Relaxed crystal structures

Sr3Nb2CS4 (P63/mmc), relaxed in r2SCAN:
{"group": "P6_3/mmc", "cell": {"a": 3.807, "c": 32.81}, "sites": [["Sr", "2c", "1/3", "2/3", 0.25], ["Sr", "4e", 0, 0, 0.1344], ["Nb", "4f", "1/3", "2/3", 0.5271], ["C", "2a", 0, 0, 0], ["S", "4f", "1/3", "2/3", 0.0773], ["S", "4f", "1/3", "2/3", 0.692]]}

Sr3Nb2CS4 (Cmmm), relaxed in r2SCAN:
{"group": "Cmmm", "cell": {"a": 6.019, "b": 27.604, "c": 6.015}, "sites": [["C", "2a", 0, 0, 0], ["C", "2c", 0.5, 0, 0.5], ["Nb", "8o", 0.2547, 0, 0.2585], ["S", "4i", 0, 0.4391, 0], ["S", "4j", 0, 0.0603, 0.5], ["Sr", "4i", 0, 0.0933, 0], ["Sr", "4i", 0, 0.3073, 0], ["Sr", "4j", 0, 0.1967, 0.5], ["S", "4i", 0, 0.198, 0], ["S", "4j", 0, 0.3032, 0.5]]}

SrNb2CS2 (P4/mmm), no spin, relaxed in r2SCAN:
{"group": "P4/mmm", "cell": {"a": 4.265, "c": 6.285}, "sites": [["C", "1a", 0, 0, 0], ["Nb", "2f", 0, 0.5, 0], ["Sr", "1b", 0, 0, 0.5], ["S", "2h", 0.5, 0.5, 0.243]]}

Sr3Nb2CS4 (P2/m), relaxed in r2SCAN:
{"group": "P2/m", "cell": {"a": 5.824, "b": 6.21, "c": 50.165, "beta": 90.17}, "sites": [["Nb", "2m", 0.3493, 0, 0.025], ["Nb", "2n", 0.3489, 0.5, 0.025], ["Nb", "4o", 0.8492, 0.2499, 0.025], ["C", "2m", 0.012, 0, 0.0477], ["C", "2n", 0.0122, 0.5, 0.0475], ["C", "4o", 0.5122, 0.2498, 0.0476], ["Nb", "2m", 0.6728, 0, 0.0738], ["Nb", "2n", 0.6694, 0.5, 0.0737], ["Nb", "4o", 0.1718, 0.2504, 0.0738], ["S", "2m", 0.002, 0, 0.1064], ["S", "2n", -0.0002, 0.5, 0.1062], ["S", "4o", 0.501, 0.2491, 0.1065], ["Sr", "2m", 0.2421, 0, 0.1675], ["Sr", "2n", 0.7408, 0.5, 0.167], ["S", "2m", 0.7415, 0, 0.1699], ["S", "2n", 0.2419, 0.5, 0.1696], ["Sr", "2m", 0.7431, 0, 0.2285], ["Sr", "2n", 0.243, 0.5, 0.2285], ["S", "2m", 0.2431, 0, 0.2283], ["S", "2n", 0.743, 0.5, 0.2282], ["Sr", "2m", 0.2446, 0, 0.2887], ["Sr", "2n", 0.7445, 0.5, 0.2886], ["S", "2m", 0.7446, 0, 0.289], ["S", "2n", 0.2445, 0.5, 0.2889], ["Sr", "2m", 0.7461, 0, 0.3491], ["Sr", "2n", 0.2461, 0.5, 0.3491], ["S", "2m", 0.2461, 0, 0.3492], ["S", "2n", 0.7461, 0.5, 0.3491], ["Sr", "2m", 0.2477, 0, 0.4095], ["Sr", "2n", 0.7477, 0.5, 0.4095], ["S", "2m", 0.7477, 0, 0.4095], ["S", "2n", 0.2477, 0.5, 0.4095], ["Sr", "2m", 0.7492, 0, 0.4698], ["Sr", "2n", 0.2492, 0.5, 0.4698], ["S", "2m", 0.2492, 0, 0.4698], ["S", "2n", 0.7492, 0.5, 0.4698]]}

Sr3Nb2CS4 (Pm), relaxed in r2SCAN:
{"group": "Pm", "cell": {"a": 5.854, "b": 6.25, "c": 49.288, "beta": 90.41}, "sites": [["Nb", "1a", 0, 0, 0], ["Nb", "1b", 0.0301, 0.5, -0.0036], ["Nb", "2c", 0.5209, 0.2406, -0.0006], ["C", "1a", 0.3411, 0, 0.021], ["C", "1b", 0.3531, 0.5, 0.0202], ["C", "2c", 0.8528, 0.2579, 0.0206], ["Nb", "1a", 0.6809, 0, 0.0465], ["Nb", "1b", 0.6866, 0.5, 0.0448], ["Nb", "2c", 0.182, 0.2536, 0.0451], ["S", "1a", 0.0097, 0, 0.0807], ["S", "1b", 0.0069, 0.5, 0.0809], ["S", "2c", 0.5074, 0.2509, 0.0807], ["Nb", "1a", 0.6846, 0, 0.1168], ["Nb", "1b", 0.6823, 0.5, 0.1172], ["Nb", "2c", 0.1804, 0.2482, 0.1173], ["C", "1a", 0.358, 0, 0.1403], ["C", "1b", 0.3557, 0.5, 0.1401], ["C", "2c", 0.8561, 0.2496, 0.1406], ["Nb", "1a", 0.0215, 0, 0.1661], ["Nb", "1b", 0.0203, 0.5, 0.1658], ["Nb", "2c", 0.5236, 0.2497, 0.1658], ["S", "1a", 0.3537, 0, 0.1993], ["S", "1b", 0.3498, 0.5, 0.199], ["S", "2c", 0.851, 0.2496, 0.1996], ["Sr", "1a", 0.5987, 0, 0.2619], ["Sr", "1b", 0.0973, 0.5, 0.2615], ["S", "1a", 0.0983, 0, 0.2649], ["S", "1b", 0.5984, 0.5, 0.2647], ["S", "1a", 0.602, 0, 0.3248], ["S", "1b", 0.1019, 0.5, 0.3247], ["Sr", "1a", 0.102, 0, 0.3238], ["Sr", "1b", 0.6018, 0.5, 0.3237], ["Sr", "1a", 0.6056, 0, 0.3849], ["Sr", "1b", 0.1055, 0.5, 0.3848], ["S", "1a", 0.1056, 0, 0.3866], ["S", "1b", 0.6056, 0.5, 0.3866], ["S", "1a", 0.6093, 0, 0.448], ["S", "1b", 0.1093, 0.5, 0.448], ["Sr", "1a", 0.1092, 0, 0.4464], ["Sr", "1b", 0.6092, 0.5, 0.4464], ["Sr", "1a", 0.6129, 0, 0.5078], ["Sr", "1b", 0.1129, 0.5, 0.5078], ["S", "1a", 0.113, 0, 0.5095], ["S", "1b", 0.613, 0.5, 0.5094], ["S", "1a", 0.6167, 0, 0.5709], ["S", "1b", 0.1167, 0.5, 0.5709], ["Sr", "1a", 0.1166, 0, 0.5693], ["Sr", "1b", 0.6166, 0.5, 0.5693], ["Sr", "1a", 0.6203, 0, 0.6307], ["Sr", "1b", 0.1202, 0.5, 0.6308], ["S", "1a", 0.1204, 0, 0.6324], ["S", "1b", 0.6203, 0.5, 0.6324], ["S", "1a", 0.6242, 0, 0.6937], ["S", "1b", 0.1239, 0.5, 0.6939], ["Sr", "1a", 0.1241, 0, 0.6922], ["Sr", "1b", 0.6238, 0.5, 0.6922], ["Sr", "1a", 0.6281, 0, 0.7535], ["Sr", "1b", 0.1272, 0.5, 0.7539], ["S", "1a", 0.1282, 0, 0.7553], ["S", "1b", 0.6273, 0.5, 0.7553], ["S", "1a", 0.633, 0, 0.8164], ["S", "1b", 0.1298, 0.5, 0.817], ["Sr", "1a", 0.1329, 0, 0.8151], ["Sr", "1b", 0.63, 0.5, 0.8152], ["Sr", "1a", 0.6404, 0, 0.8747], ["Sr", "1b", 0.1301, 0.5, 0.8782], ["S", "1a", 0.141, 0, 0.8786], ["S", "1b", 0.6297, 0.5, 0.8779], ["S", "1a", 0.6742, 0, 0.9583], ["S", "1b", 0.1165, 0.5, 0.9389], ["Sr", "1a", 0.1715, 0, 0.9391], ["Sr", "1b", 0.6264, 0.5, 0.9388]]}

Sr3Nb2CS4 (P312), relaxed in r2SCAN:
{"group": "P312", "cell": {"a": 7.026, "c": 40.554}, "sites": [["S", "3j", 0.5008, 0.4992, 0], ["Nb", "2h", "1/3", "2/3", 0.0427], ["Nb", "6l", 0.8299, 0.1726, 0.0425], ["C", "2i", "2/3", "1/3", 0.0681], ["C", "6l", 0.1601, 0.8314, 0.0659], ["Nb", "2g", 0, 0, 0.0912], ["Nb", "6l", 0.4905, -0.0062, 0.093], ["S", "2h", "1/3", "2/3", 0.1357], ["S", "6l", 0.8105, 0.1414, 0.1325], ["Sr", "6l", 0.3334, -0.0221, 0.1881], ["S", "2g", 0, 0, 0.2301], ["S", "2h", "1/3", "2/3", 0.2351], ["S", "2i", "2/3", "1/3", 0.2299], ["Sr", "6l", 0.6709, 0.0042, 0.2773], ["S", "6l", 0.3334, -0.0008, 0.3212], ["Sr", "2g", 0, 0, 0.3664], ["Sr", "2h", "1/3", "2/3", 0.3664], ["Sr", "2i", "2/3", "1/3", 0.3664], ["S", "6l", 0.6667, 0, 0.4106], ["Sr", "6l", 0.3333, 0, 0.4555], ["S", "1b", 0, 0, 0.5], ["S", "1d", "1/3", "2/3", 0.5], ["S", "1f", "2/3", "1/3", 0.5]]}

Sr3Nb2CS4 (P2/m), relaxed in r2SCAN:
{"group": "P2/m", "cell": {"a": 5.844, "b": 6.187, "c": 50.213, "beta": 92.89}, "sites": [["C", "1a", 0, 0, 0], ["C", "1b", 0, 0.5, 0], ["Nb", "2m", 0.6969, 0, 0.0238], ["Nb", "2n", 0.6771, 0.5, 0.0264], ["Nb", "4o", 0.1581, 0.2569, 0.0254], ["C", "2n", 0.3527, 0.5, 0.0491], ["C", "4o", 0.8435, 0.2518, 0.0491], ["Nb", "2m", -0.0039, 0, 0.0758], ["Nb", "2n", 0.0299, 0.5, 0.0754], ["Nb", "4o", 0.5206, 0.2473, 0.0747], ["S", "2m", 0.3529, 0, 0.1053], ["S", "2n", 0.3634, 0.5, 0.1075], ["S", "4o", 0.8544, 0.2547, 0.108], ["Sr", "2m", 0.1051, 0, 0.167], ["Sr", "2n", 0.6085, 0.5, 0.1678], ["S", "2m", 0.6066, 0, 0.1692], ["S", "2n", 0.1092, 0.5, 0.1698], ["Sr", "2m", 0.6325, 0, 0.2284], ["Sr", "2n", 0.1333, 0.5, 0.2286], ["S", "2m", 0.1323, 0, 0.228], ["S", "2n", 0.6331, 0.5, 0.2283], ["Sr", "2m", 0.1588, 0, 0.2885], ["Sr", "2n", 0.659, 0.5, 0.2887], ["S", "2m", 0.6589, 0, 0.2888], ["S", "2n", 0.1591, 0.5, 0.2889], ["Sr", "2m", 0.685, 0, 0.3491], ["Sr", "2n", 0.185, 0.5, 0.3491], ["S", "2m", 0.185, 0, 0.3491], ["S", "2n", 0.685, 0.5, 0.3491], ["Sr", "2m", 0.211, 0, 0.4094], ["Sr", "2n", 0.711, 0.5, 0.4094], ["S", "2m", 0.711, 0, 0.4095], ["S", "2n", 0.211, 0.5, 0.4095], ["Sr", "2m", 0.737, 0, 0.4698], ["Sr", "2n", 0.237, 0.5, 0.4698], ["S", "2m", 0.237, 0, 0.4698], ["S", "2n", 0.737, 0.5, 0.4698]]}

Nb2CS (Pmmn), no spin, relaxed in r2SCAN:
{"group": "Pmmn", "origin": 1, "cell": {"a": 3.214, "b": 3.207, "c": 22.083}, "sites": [["Nb", "2a", 0, 0, 0.0522], ["C", "2a", 0, 0, 0.949], ["Nb", "2a", 0, 0, 0.852], ["C", "2a", 0, 0, 0.1507], ["Nb", "2a", 0, 0, 0.2481], ["S", "2a", 0, 0, 0.7075], ["Nb", "2b", 0, 0.5, 0.3777], ["S", "2b", 0, 0.5, 0.5715]]}

Sr3Nb2CS4 (C2/c), relaxed in r2SCAN:
{"group": "C2/c", "cell": {"a": 4.419, "b": 188.759, "c": 4.418, "beta": 90.03}, "sites": [["Sr", "4e", 0, 0.068, 0.25], ["Sr", "4e", 0, 0.0995, 0.25], ["Sr", "4e", 0, 0.1312, 0.25], ["Sr", "4e", 0, 0.1629, 0.25], ["Sr", "4e", 0, 0.1946, 0.25], ["Sr", "4e", 0, 0.2262, 0.25], ["Sr", "4e", 0, 0.2579, 0.25], ["Sr", "4e", 0, 0.2896, 0.25], ["Sr", "4e", 0, 0.3213, 0.25], ["Sr", "4e", 0, 0.3529, 0.25], ["Sr", "4e", 0, 0.3846, 0.25], ["Sr", "4e", 0, 0.4163, 0.25], ["Nb", "4e", 0, 0.0454, 0.25], ["Nb", "4e", 0, 0.4546, 0.25], ["Nb", "8f", 0.25, 0.0062, 0.5], ["Nb", "8f", 0.25, 0.0175, 0], ["Nb", "8f", 0.2498, 0.0295, 0.4999], ["C", "8f", 0.25, 0.006, 0], ["C", "8f", 0.25, 0.0179, 0.5001], ["S", "4e", 0, 0.0837, 0.25], ["S", "4e", 0, 0.1154, 0.25], ["S", "4e", 0, 0.1471, 0.25], ["S", "4e", 0, 0.1787, 0.25], ["S", "4e", 0, 0.2104, 0.25], ["S", "4e", 0, 0.2421, 0.25], ["S", "4e", 0, 0.2738, 0.25], ["S", "4e", 0, 0.3054, 0.25], ["S", "4e", 0, 0.3371, 0.25], ["S", "4e", 0, 0.3688, 0.25], ["S", "4e", 0, 0.4005, 0.25], ["S", "4e", 0, 0.4319, 0.25], ["S", "4e", 0, 0.5517, 0.25], ["S", "4e", 0, 0.9483, 0.25], ["S", "8f", 0.2499, 0.0352, 0.0001]]}

Sr3Nb2CS4 (Cmcm), relaxed in r2SCAN:
{"group": "Cmcm", "cell": {"a": 4.406, "b": 191.753, "c": 4.406}, "sites": [["S", "4c", 0, 0.008, 0.25], ["S", "4c", 0, 0.492, 0.25], ["Nb", "4c", 0, 0.9857, 0.25], ["Nb", "4c", 0, 0.5143, 0.25], ["C", "4c", 0, 0.9746, 0.25], ["C", "4c", 0, 0.5254, 0.25], ["Nb", "4c", 0, 0.0261, 0.25], ["Nb", "4c", 0, 0.4739, 0.25], ["Nb", "4c", 0, 0.9632, 0.25], ["Nb", "4c", 0, 0.5368, 0.25], ["C", "4c", 0, 0.0374, 0.25], ["C", "4c", 0, 0.4626, 0.25], ["Nb", "4c", 0, 0.0486, 0.25], ["Nb", "4c", 0, 0.4515, 0.25], ["S", "4c", 0, 0.9451, 0.25], ["S", "4c", 0, 0.5549, 0.25], ["Sr", "4c", 0, 0.0707, 0.25], ["Sr", "4c", 0, 0.1018, 0.25], ["Sr", "4c", 0, 0.133, 0.25], ["Sr", "4c", 0, 0.1642, 0.25], ["Sr", "4c", 0, 0.1954, 0.25], ["Sr", "4c", 0, 0.2266, 0.25], ["Sr", "4c", 0, 0.2578, 0.25], ["Sr", "4c", 0, 0.289, 0.25], ["Sr", "4c", 0, 0.3202, 0.25], ["Sr", "4c", 0, 0.3514, 0.25], ["Sr", "4c", 0, 0.3826, 0.25], ["Sr", "4c", 0, 0.4138, 0.25], ["S", "4c", 0, 0.0861, 0.25], ["S", "4c", 0, 0.1174, 0.25], ["S", "4c", 0, 0.1486, 0.25], ["S", "4c", 0, 0.1798, 0.25], ["S", "4c", 0, 0.211, 0.25], ["S", "4c", 0, 0.2422, 0.25], ["S", "4c", 0, 0.2734, 0.25], ["S", "4c", 0, 0.3046, 0.25], ["S", "4c", 0, 0.3358, 0.25], ["S", "4c", 0, 0.367, 0.25], ["S", "4c", 0, 0.3982, 0.25], ["S", "4c", 0, 0.4292, 0.25]]}

Sr3Nb2CS4 (P2/c), relaxed in r2SCAN:
{"group": "P2/a", "cell": {"a": 5.838, "b": 6.245, "c": 50.074, "beta": 91.98}, "sites": [["Nb", "4g", 0.1027, 0.875, 0.0252], ["Nb", "4g", 0.1028, 0.375, 0.0252], ["C", "4g", 0.775, 0.8751, 0.048], ["C", "4g", 0.7746, 0.3748, 0.048], ["Nb", "4g", 0.4507, 0.8751, 0.0731], ["Nb", "4g", 0.4491, 0.3746, 0.0732], ["S", "4g", 0.1341, 0.8746, 0.1053], ["S", "4g", 0.1333, 0.3759, 0.1053], ["Sr", "4g", 0.9029, 0.2498, 0.1673], ["S", "4g", 0.4033, 0.2493, 0.169], ["Sr", "4g", 0.42, 0.2499, 0.2281], ["S", "4g", 0.9199, 0.2501, 0.228], ["Sr", "4g", 0.9376, 0.25, 0.2884], ["S", "4g", 0.4377, 0.25, 0.2887], ["Sr", "4g", 0.4553, 0.25, 0.3489], ["S", "4g", 0.9553, 0.25, 0.349], ["Sr", "4g", 0.9731, 0.25, 0.4093], ["S", "4g", 0.4732, 0.25, 0.4094], ["Sr", "4g", 0.491, 0.25, 0.4698], ["S", "4g", 0.991, 0.25, 0.4698]]}

Nb2CS (P-3m1), no spin, relaxed in r2SCAN:
{"group": "P-3m1", "cell": {"a": 3.229, "c": 13.89}, "sites": [["Nb", "2d", "1/3", "2/3", 0.0903], ["C", "2c", 0, 0, 0.1733], ["Nb", "2d", "2/3", "1/3", 0.2639], ["S", "2d", "1/3", "2/3", 0.3799]]}

Sr3Nb2CS4 (P2/c), relaxed in r2SCAN+rVV10:
{"group": "P2/a", "cell": {"a": 5.821, "b": 6.222, "c": 49.63, "beta": 91.97}, "sites": [["Nb", "4g", 0.1023, 0.8752, 0.0253], ["Nb", "4g", 0.1023, 0.375, 0.0253], ["C", "4g", 0.7753, 0.8751, 0.0483], ["C", "4g", 0.7748, 0.3748, 0.0483], ["Nb", "4g", 0.4516, 0.8751, 0.0737], ["Nb", "4g", 0.4498, 0.3745, 0.0737], ["S", "4g", 0.1346, 0.8747, 0.1062], ["S", "4g", 0.1342, 0.3763, 0.1062], ["Sr", "4g", 0.902, 0.2497, 0.1658], ["S", "4g", 0.4024, 0.2491, 0.1678], ["Sr", "4g", 0.4197, 0.2498, 0.2271], ["S", "4g", 0.9196, 0.2503, 0.2268], ["Sr", "4g", 0.9375, 0.2501, 0.2875], ["S", "4g", 0.4376, 0.2499, 0.2878], ["Sr", "4g", 0.4554, 0.25, 0.3483], ["S", "4g", 0.9554, 0.25, 0.3483], ["Sr", "4g", 0.9732, 0.25, 0.409], ["S", "4g", 0.4732, 0.25, 0.409], ["Sr", "4g", 0.4911, 0.25, 0.4697], ["S", "4g", 0.9911, 0.25, 0.4697]]}

Sr3Nb2CS4 (C2/c), relaxed in r2SCAN+rVV10:
{"group": "C2/c", "cell": {"a": 4.403, "b": 187.579, "c": 4.403, "beta": 90.02}, "sites": [["Sr", "4e", 0, 0.0675, 0.25], ["Sr", "4e", 0, 0.0991, 0.25], ["Sr", "4e", 0, 0.1309, 0.25], ["Sr", "4e", 0, 0.1627, 0.25], ["Sr", "4e", 0, 0.1944, 0.25], ["Sr", "4e", 0, 0.2262, 0.25], ["Sr", "4e", 0, 0.2579, 0.25], ["Sr", "4e", 0, 0.2897, 0.25], ["Sr", "4e", 0, 0.3215, 0.25], ["Sr", "4e", 0, 0.3532, 0.25], ["Sr", "4e", 0, 0.385, 0.25], ["Sr", "4e", 0, 0.4167, 0.25], ["Nb", "4e", 0, 0.0457, 0.25], ["Nb", "4e", 0, 0.4543, 0.25], ["Nb", "8f", 0.2501, 0.0062, 0.5001], ["Nb", "8f", 0.2499, 0.0176, 0.0001], ["Nb", "8f", 0.2502, 0.0296, 0.5001], ["C", "8f", 0.25, 0.006, 0.0001], ["C", "8f", 0.25, 0.018, 0.5], ["S", "4e", 0, 0.0832, 0.25], ["S", "4e", 0, 0.115, 0.25], ["S", "4e", 0, 0.1468, 0.25], ["S", "4e", 0, 0.1785, 0.25], ["S", "4e", 0, 0.2103, 0.25], ["S", "4e", 0, 0.2421, 0.25], ["S", "4e", 0, 0.2738, 0.25], ["S", "4e", 0, 0.3056, 0.25], ["S", "4e", 0, 0.3373, 0.25], ["S", "4e", 0, 0.3691, 0.25], ["S", "4e", 0, 0.4008, 0.25], ["S", "4e", 0, 0.4324, 0.25], ["S", "4e", 0, 0.5521, 0.25], ["S", "4e", 0, 0.9479, 0.25], ["S", "8f", 0.25, 0.0354, 0]]}

Sr3Nb2CS4 (P21/c), relaxed in r2SCAN:
{"group": "P2_1/c", "cell": {"a": 50.053, "b": 6.247, "c": 5.837, "beta": 91.37}, "sites": [["Sr", "4e", 0.0302, 0, 0.2562], ["Sr", "4e", 0.0907, 0, 0.7686], ["Sr", "4e", 0.1511, 0, 0.281], ["Sr", "4e", 0.2116, 0, 0.7934], ["Sr", "4e", 0.2719, 0.5001, 0.8058], ["Sr", "4e", 0.3327, -0.0003, 0.8185], ["Nb", "4e", 0.4268, 0.1247, 0.4124], ["Nb", "4e", 0.4269, 0.6251, 0.4141], ["Nb", "4e", 0.4748, 0.125, 0.0903], ["Nb", "4e", 0.4748, 0.6251, 0.0901], ["C", "4e", 0.452, 0.1249, 0.7505], ["C", "4e", 0.452, 0.625, 0.751], ["S", "4e", 0.0302, 0, 0.7562], ["S", "4e", 0.0906, 0, 0.2686], ["S", "4e", 0.1511, 0, 0.781], ["S", "4e", 0.2113, 0.5, 0.7933], ["S", "4e", 0.2721, 0.0002, 0.8058], ["S", "4e", 0.331, 0.5006, 0.818], ["S", "4e", 0.3947, 0.1259, 0.0805], ["S", "4e", 0.3947, 0.6246, 0.0812]]}
